Relaxed structures from a DFT study of Mn on Ga's site at the As core of the 30° Shockley partial in GaAs (F-43m)

They can include metastable forms and reference structures, such as a clean host or a free molecule. Learned potentials proposed many of the starting structures, and made any amorphous part.

The defect in the dipole's cell (As288Ga287Mn, net moment 4 μB), relaxed in r2SCAN:
576
Lattice="21.4436 -19.6645 0.9696 20.3312 19.6645 -0.8532 0 0 16.0337" pbc="T T T"
As 12.494 9.41 -0.36
Ga 28.685 10.214 -0.285
As 17.197 6.138 -0.183
As 24.141 6.11 -0.15
Ga 19.517 6.943 -0.15
Ga 26.445 6.918 -0.204
As 19.488 9.396 -0.161
As 26.402 9.361 -0.204
Ga 14.829 10.217 -0.232
Ga 21.805 10.206 -0.154
As 14.856 12.678 -0.205
As 21.909 2.846 -0.072
Ga 17.265 3.688 -0.119
Ga 24.213 3.661 -0.098
As 21.805 12.66 -0.117
Ga 17.188 13.489 -0.129
Ga 24.117 13.473 -0.142
As 24.146 15.928 -0.067
Ga 22.024 0.395 0.044
As 17.254 15.945 -0.044
Ga 19.586 16.777 -0.015
As 12.981 -0.431 0.141
Ga 15.225 0.427 0.051
Ga 26.861 -2.858 0.236
Ga 12.993 -2.886 0.285
Mn 10.714 -6.349 0.432
As 31.644 -3.584 0.394
Ga 31.623 -6.066 0.495
As 10.813 -3.918 0.518
As 8.368 -7.039 0.651
Ga 6.113 -2.909 0.731
Ga 34 -2.806 0.861
As 6.145 -0.432 0.865
Ga 3.907 0.44 0.971
As 41.226 -0.424 1.102
Ga 38.937 0.413 1.16
As 4.222 2.883 1.204
As 34.163 -0.364 1.277
Ga 6.584 3.685 1.268
As 6.638 6.144 1.368
Ga 34.486 3.752 1.499
As 34.523 6.195 1.527
Ga 8.982 6.931 1.556
Ga 11.328 10.256 1.617
As 11.428 2.813 1.684
As 32.189 2.996 1.672
As 13.689 6.134 1.722
Ga 29.904 6.997 1.67
As 29.879 9.435 1.692
As 9.584 -0.621 1.773
Ga 13.744 3.678 1.798
Ga 27.678 3.675 1.85
As 27.619 6.13 1.792
Ga 16.017 6.948 1.806
As 16 9.404 1.786
As 22.954 9.384 1.848
Ga 18.326 10.214 1.841
Ga 25.263 10.195 1.81
As 18.433 2.858 1.91
As 25.381 2.852 1.91
Ga 20.745 3.669 1.92
As 20.677 6.121 1.864
Ga 22.989 6.931 1.855
As 25.238 12.646 1.857
As 18.339 12.67 1.878
Ga 20.659 13.487 1.898
As 23.219 -0.422 2.047
As 30.043 -0.408 1.953
Ga 25.52 0.4 2.009
As 20.713 15.943 1.982
Ga 23.031 16.772 1.964
As 16.28 -0.411 2.113
Ga 11.766 0.399 2.077
Ga 18.577 0.41 2.069
As 18.73 -16.788 2.205
Ga 21.042 -15.957 2.173
As 21.106 -13.502 2.247
As 21.043 -3.685 2.187
Ga 16.413 -2.863 2.215
Ga 23.356 -2.872 2.19
Ga 16.495 -12.664 2.305
Ga 23.426 -12.685 2.259
As 16.497 -10.215 2.324
As 23.449 -10.228 2.285
Ga 18.806 -9.403 2.284
Ga 25.774 -9.414 2.33
As 18.785 -6.951 2.264
As 25.768 -6.957 2.303
Ga 14.132 -6.142 2.334
Ga 21.098 -6.138 2.252
As 14.121 -3.69 2.304
As 28.053 -3.679 2.283
Ga 30.374 -2.821 2.32
Ga 11.852 -9.407 2.446
Ga 28.093 -6.134 2.377
Ga 9.576 -3.014 2.408
Ga 32.17 0.656 2.374
As 30.449 -10.257 2.483
As 11.83 -6.959 2.526
As 32.794 -6.932 2.535
Ga 7.206 -6.218 2.626
As 7.265 -3.768 2.678
Ga 35.136 -6.148 2.758
As 35.192 -3.69 2.843
Ga 7.498 0.415 2.751
Ga 37.548 -2.888 2.939
As 2.836 -0.427 2.98
Ga 0.552 0.419 3.038
As 37.791 -0.434 3.146
Ga 35.508 0.368 3.241
As 7.796 2.83 3.263
As 35.616 2.859 3.453
Ga 33.371 6.997 3.547
Ga 10.17 3.59 3.61
As 10.164 6.075 3.594
As 12.494 9.408 3.65
Ga 31.082 3.846 3.687
As 31.047 6.261 3.678
Ga 12.493 6.934 3.7
Ga 28.733 10.227 3.721
As 14.926 2.856 3.845
As 28.84 2.859 3.841
As 17.188 6.126 3.827
Ga 26.463 6.946 3.801
As 19.486 9.392 3.848
As 26.429 9.397 3.802
Ga 14.826 10.223 3.778
As 14.847 12.685 3.807
As 21.917 2.852 3.934
Ga 17.253 3.672 3.894
Ga 24.219 3.668 3.909
As 24.158 6.122 3.856
Ga 19.51 6.937 3.86
Ga 21.803 10.207 3.856
As 21.806 12.664 3.895
Ga 17.179 13.49 3.885
Ga 24.116 13.485 3.873
As 24.186 15.944 3.938
Ga 22.062 0.401 4.042
Ga 28.913 0.379 3.979
As 17.236 15.945 3.976
Ga 19.565 16.775 3.999
As 19.767 -0.418 4.063
As 26.627 -0.423 4.057
Ga 15.057 0.411 4.087
As 22.185 -16.783 4.171
Ga 17.578 -15.962 4.226
Ga 24.514 -15.953 4.184
As 17.579 -3.687 4.215
As 24.531 -3.693 4.218
Ga 19.881 -2.869 4.183
As 12.733 -0.433 4.2
As 17.638 -13.503 4.291
As 24.585 -13.498 4.266
Ga 19.948 -12.682 4.259
Ga 26.917 -12.685 4.331
As 19.963 -10.226 4.284
As 26.951 -10.224 4.349
Ga 15.341 -9.406 4.337
Ga 22.28 -9.411 4.285
As 15.318 -6.959 4.325
As 22.265 -6.956 4.265
Ga 17.626 -6.138 4.268
Ga 24.586 -6.145 4.292
Ga 12.941 -2.883 4.3
Ga 26.849 -2.867 4.252
As 13.038 -10.227 4.421
As 29.299 -6.933 4.407
As 31.661 -3.582 4.399
Ga 29.285 -9.406 4.459
Ga 10.661 -6.133 4.514
Ga 31.63 -6.065 4.5
As 10.636 -3.655 4.516
As 8.374 -6.99 4.618
Ga 6.179 -2.907 4.723
As 6.42 -0.441 4.822
Ga 34.042 -2.844 4.853
Ga 4.094 0.414 4.942
Ga 32.256 0.65 4.858
As 41.155 -0.425 5.131
Ga 38.867 0.415 5.202
As 4.25 2.872 5.203
As 34.381 -0.43 5.272
Ga 6.597 3.678 5.263
As 6.647 6.14 5.366
Ga 34.508 3.756 5.475
As 34.531 6.199 5.533
As 32.227 2.976 5.636
Ga 8.987 6.932 5.558
Ga 11.328 10.259 5.625
As 11.384 2.787 5.715
As 13.676 6.115 5.735
Ga 29.901 7.005 5.71
As 29.886 9.441 5.716
Ga 13.722 3.651 5.815
Ga 27.67 3.682 5.828
As 27.616 6.137 5.8
Ga 16.008 6.937 5.815
As 15.996 9.396 5.792
Ga 18.323 10.208 5.849
Ga 25.268 10.195 5.818
As 30.244 -0.351 5.947
As 18.438 2.857 5.916
As 25.375 2.854 5.92
Ga 20.749 3.67 5.927
As 20.681 6.122 5.87
Ga 22.993 6.933 5.86
As 22.958 9.385 5.855
As 25.252 12.645 5.86
As 18.339 12.664 5.884
Ga 20.658 13.486 5.906
Ga 18.594 0.408 6.04
Ga 25.483 0.4 6.047
As 20.721 15.943 5.98
Ga 23.038 16.78 5.957
As 16.303 -0.421 6.06
As 23.193 -0.424 6.075
As 18.716 -16.786 6.216
Ga 21.032 -15.955 6.185
As 21.041 -3.687 6.203
Ga 16.412 -2.873 6.208
Ga 23.352 -2.874 6.203
As 21.102 -13.5 6.256
Ga 16.502 -12.664 6.309
Ga 23.421 -12.677 6.268
As 16.499 -10.214 6.335
As 23.45 -10.221 6.293
Ga 18.809 -9.403 6.293
Ga 25.777 -9.407 6.341
As 18.785 -6.951 6.277
As 25.777 -6.948 6.31
Ga 14.159 -6.16 6.336
Ga 21.099 -6.139 6.262
As 14.12 -3.708 6.285
As 28.077 -3.659 6.288
Ga 30.403 -2.784 6.318
Ga 11.626 0.385 6.274
Ga 11.872 -9.444 6.434
As 11.865 -7.006 6.446
Ga 28.106 -6.121 6.383
As 30.451 -10.257 6.489
As 32.79 -6.93 6.546
Ga 7.223 -6.215 6.646
Ga 9.524 -3.005 6.637
As 7.226 -3.774 6.725
Ga 35.13 -6.145 6.778
As 35.177 -3.686 6.879
As 2.874 -0.417 6.919
Ga 37.529 -2.876 6.96
Ga 0.584 0.421 6.995
Ga 7.351 0.434 6.953
As 37.708 -0.417 7.202
As 9.517 -0.613 7.264
Ga 35.412 0.445 7.331
As 7.758 2.854 7.29
As 35.6 2.904 7.472
Ga 10.148 3.605 7.632
As 10.154 6.085 7.606
Ga 33.371 6.991 7.559
Ga 31.085 3.728 7.674
As 31.069 6.18 7.677
Ga 12.488 6.936 7.708
As 12.493 9.409 7.657
Ga 28.723 10.223 7.735
As 28.813 2.884 7.839
As 17.195 6.133 7.834
Ga 26.457 6.935 7.813
As 26.426 9.386 7.812
Ga 14.828 10.217 7.785
As 14.854 12.678 7.813
Ga 29 0.44 7.912
As 14.948 2.853 7.852
As 21.913 2.85 7.945
Ga 17.261 3.682 7.899
Ga 24.218 3.669 7.919
As 24.151 6.121 7.866
Ga 19.516 6.941 7.867
As 19.488 9.394 7.856
Ga 21.805 10.206 7.864
As 21.805 12.661 7.902
Ga 17.186 13.489 7.89
Ga 24.116 13.476 7.877
As 26.7 -0.411 8.032
As 17.255 15.945 7.974
As 24.141 15.93 7.95
Ga 19.587 16.778 8.003
As 19.724 -0.416 8.081
Ga 15.215 0.413 8.07
Ga 22.026 0.398 8.061
As 22.193 -16.783 8.171
Ga 17.579 -15.957 8.241
Ga 24.521 -15.956 8.182
As 17.563 -3.685 8.226
As 24.543 -3.685 8.224
Ga 19.867 -2.867 8.193
As 12.969 -0.457 8.161
As 17.638 -13.5 8.302
As 24.587 -13.5 8.266
Ga 19.949 -12.681 8.269
Ga 26.921 -12.695 8.333
As 19.968 -10.225 8.292
Ga 22.284 -9.409 8.294
As 15.316 -6.959 8.339
As 22.274 -6.954 8.271
Ga 17.621 -6.138 8.281
Ga 24.594 -6.14 8.297
Ga 12.989 -2.919 8.306
Ga 26.862 -2.858 8.252
As 13.03 -10.225 8.436
As 26.951 -10.23 8.356
Ga 15.337 -9.411 8.351
As 29.295 -6.935 8.417
As 31.644 -3.584 8.411
Ga 29.284 -9.409 8.466
Ga 10.727 -6.306 8.483
Ga 31.623 -6.065 8.512
As 10.758 -3.897 8.502
As 8.39 -7.008 8.624
Ga 6.104 -2.902 8.746
Ga 34.001 -2.805 8.877
As 6.143 -0.428 8.884
Ga 3.905 0.441 8.989
As 41.227 -0.423 9.119
Ga 38.937 0.413 9.177
As 4.22 2.885 9.222
As 34.165 -0.363 9.294
Ga 6.581 3.686 9.286
As 6.637 6.144 9.386
Ga 34.49 3.744 9.515
As 34.529 6.183 9.543
Ga 8.981 6.931 9.574
Ga 11.328 10.256 9.634
As 11.427 2.81 9.7
As 32.19 2.995 9.69
As 13.689 6.132 9.738
Ga 29.908 6.995 9.689
As 29.892 9.434 9.714
As 9.585 -0.624 9.79
Ga 13.743 3.676 9.814
As 27.622 6.133 9.808
Ga 16.017 6.947 9.823
As 16 9.403 9.802
Ga 25.272 10.199 9.826
As 18.433 2.857 9.927
As 25.382 2.854 9.927
Ga 20.745 3.67 9.937
Ga 27.679 3.677 9.866
As 20.679 6.123 9.879
Ga 22.992 6.935 9.872
As 22.961 9.387 9.863
Ga 18.326 10.214 9.857
As 18.34 12.67 9.896
As 25.266 12.65 9.862
Ga 20.661 13.488 9.917
As 30.043 -0.409 9.97
Ga 25.521 0.402 10.025
As 20.716 15.943 10.001
Ga 23.034 16.773 9.985
As 16.278 -0.415 10.13
As 23.22 -0.42 10.063
Ga 11.768 0.396 10.096
Ga 18.576 0.408 10.085
As 18.729 -16.787 10.222
Ga 21.041 -15.957 10.19
As 21.045 -3.685 10.204
Ga 16.411 -2.868 10.232
Ga 23.357 -2.871 10.207
As 21.105 -13.502 10.264
Ga 16.498 -12.669 10.32
Ga 23.425 -12.684 10.276
As 16.504 -10.22 10.342
As 23.448 -10.228 10.302
Ga 18.812 -9.405 10.299
Ga 25.773 -9.414 10.348
As 18.799 -6.953 10.277
As 25.767 -6.957 10.321
Ga 21.107 -6.137 10.266
As 14.119 -3.705 10.323
As 28.053 -3.679 10.3
Ga 30.374 -2.821 10.337
Ga 14.161 -6.159 10.356
Ga 28.093 -6.135 10.394
Ga 9.563 -3.014 10.439
Ga 32.17 0.654 10.392
As 30.449 -10.257 10.5
Ga 11.879 -9.446 10.473
As 11.87 -7.005 10.487
As 32.793 -6.932 10.552
Ga 7.24 -6.205 10.649
As 7.257 -3.76 10.697
Ga 35.134 -6.147 10.775
Ga 7.497 0.411 10.772
As 35.192 -3.69 10.86
Ga 37.548 -2.888 10.956
As 2.836 -0.426 10.999
Ga 0.552 0.42 11.056
As 37.792 -0.434 11.164
Ga 35.509 0.368 11.26
As 7.797 2.826 11.279
As 35.616 2.858 11.474
Ga 10.17 3.588 11.626
As 10.164 6.073 11.611
Ga 33.381 6.982 11.566
Ga 31.083 3.847 11.705
As 31.05 6.261 11.697
Ga 12.493 6.933 11.716
As 12.494 9.408 11.666
Ga 28.739 10.222 11.741
As 17.189 6.126 11.843
Ga 26.464 6.946 11.819
As 26.433 9.397 11.819
Ga 14.827 10.223 11.794
As 14.847 12.685 11.824
As 14.927 2.855 11.861
As 28.841 2.859 11.858
Ga 17.253 3.672 11.911
Ga 24.22 3.669 11.926
As 24.159 6.123 11.872
Ga 19.511 6.938 11.876
As 19.488 9.393 11.863
Ga 21.806 10.208 11.87
As 21.819 12.665 11.909
Ga 17.179 13.49 11.902
Ga 24.135 13.484 11.883
Ga 28.913 0.379 11.995
As 21.918 2.853 11.95
As 17.236 15.946 11.993
As 24.194 15.943 11.959
Ga 19.565 16.775 12.017
As 19.769 -0.416 12.079
As 26.628 -0.423 12.073
Ga 15.057 0.41 12.104
Ga 22.063 0.403 12.058
As 22.184 -16.782 12.189
Ga 17.577 -15.961 12.244
Ga 24.514 -15.953 12.202
As 17.581 -3.688 12.231
As 24.531 -3.693 12.235
Ga 19.881 -2.868 12.199
As 12.734 -0.436 12.217
As 17.637 -13.503 12.311
As 24.584 -13.498 12.284
Ga 19.948 -12.682 12.277
Ga 26.916 -12.686 12.349
As 19.963 -10.225 12.304
Ga 22.28 -9.41 12.302
As 15.35 -6.963 12.333
As 22.265 -6.956 12.284
Ga 17.645 -6.14 12.281
Ga 24.586 -6.145 12.31
Ga 12.945 -2.887 12.319
Ga 26.849 -2.867 12.269
As 13.055 -10.253 12.438
As 26.95 -10.224 12.367
Ga 15.349 -9.411 12.356
As 29.298 -6.933 12.425
As 31.66 -3.582 12.416
Ga 29.284 -9.406 12.476
Ga 10.696 -6.161 12.48
Ga 31.629 -6.065 12.518
As 10.647 -3.678 12.527
As 8.398 -6.995 12.636
Ga 6.188 -2.914 12.758
As 6.421 -0.446 12.843
Ga 34.041 -2.843 12.871
Ga 32.256 0.65 12.876
Ga 4.095 0.412 12.962
As 41.154 -0.424 13.149
Ga 38.867 0.416 13.22
As 4.251 2.871 13.22
As 34.38 -0.43 13.29
Ga 6.599 3.674 13.281
As 6.648 6.137 13.383
Ga 34.509 3.757 13.499
As 34.531 6.197 13.558
Ga 8.987 6.931 13.575
Ga 11.328 10.258 13.642
As 11.385 2.787 13.731
As 32.227 2.976 13.654
Ga 29.901 7.014 13.726
As 29.891 9.45 13.739
Ga 13.724 3.652 13.831
Ga 27.67 3.682 13.844
As 13.677 6.116 13.751
As 27.617 6.137 13.817
Ga 16.009 6.938 13.831
As 15.997 9.396 13.808
Ga 25.265 10.19 13.835
As 18.439 2.858 13.932
As 25.375 2.853 13.936
Ga 20.749 3.67 13.943
As 20.68 6.122 13.886
Ga 22.992 6.931 13.876
As 22.955 9.383 13.87
Ga 18.325 10.208 13.864
As 25.261 12.64 13.876
As 18.343 12.665 13.899
Ga 20.663 13.486 13.919
As 30.244 -0.351 13.964
As 20.722 15.942 13.996
Ga 23.04 16.777 13.977
As 16.306 -0.418 14.076
As 23.193 -0.424 14.091
Ga 18.596 0.409 14.056
Ga 25.483 0.4 14.063
As 18.716 -16.785 14.235
Ga 21.032 -15.955 14.203
As 21.04 -3.687 14.219
Ga 16.41 -2.871 14.223
Ga 23.351 -2.874 14.219
As 21.1 -13.499 14.274
Ga 16.5 -12.661 14.33
Ga 23.42 -12.676 14.286
As 23.449 -10.221 14.311
Ga 18.807 -9.402 14.313
As 18.785 -6.95 14.299
As 25.776 -6.948 14.329
Ga 14.164 -6.164 14.321
Ga 21.097 -6.139 14.283
As 14.123 -3.706 14.303
As 28.076 -3.659 14.305
Ga 30.402 -2.784 14.335
Ga 11.625 0.385 14.29
As 16.499 -10.212 14.359
Ga 11.88 -9.422 14.426
Ga 25.776 -9.407 14.358
As 11.893 -6.997 14.413
Ga 28.104 -6.121 14.4
As 30.45 -10.257 14.506
As 32.79 -6.931 14.563
Ga 7.244 -6.235 14.68
Ga 9.559 -3.041 14.674
Ga 35.13 -6.145 14.795
As 7.249 -3.79 14.754
As 35.176 -3.686 14.896
As 2.874 -0.419 14.936
Ga 37.528 -2.876 14.977
Ga 0.584 0.42 15.011
Ga 7.36 0.425 14.97
As 37.707 -0.416 15.219
As 9.524 -0.632 15.28
Ga 35.412 0.446 15.35
As 7.763 2.848 15.308
As 35.599 2.904 15.494
Ga 10.15 3.606 15.649
As 10.155 6.085 15.622
Ga 33.365 7.01 15.578
Ga 31.084 3.732 15.69
As 31.067 6.184 15.693
Ga 12.489 6.936 15.725
Ga 29 0.44 15.928
As 14.953 2.863 15.868
As 28.813 2.884 15.856
As 26.7 -0.411 16.049
As 19.723 -0.417 16.097
As 22.194 -16.784 16.187
Ga 24.523 -15.957 16.199
As 17.56 -3.684 16.242
As 24.542 -3.685 16.241
Ga 19.864 -2.868 16.209
Ga 17.578 -15.956 16.26
As 17.636 -13.498 16.322
As 24.588 -13.501 16.283
Ga 19.947 -12.68 16.288
Ga 26.922 -12.695 16.35
As 19.966 -10.224 16.312
Ga 22.283 -9.408 16.312
As 22.271 -6.954 16.292
Ga 17.607 -6.138 16.3
Ga 24.592 -6.139 16.316
As 26.951 -10.231 16.372
Ga 15.326 -9.401 16.369
As 15.297 -6.95 16.353
As 29.295 -6.936 16.434
As 13.015 -10.204 16.45
Ga 29.284 -9.41 16.483
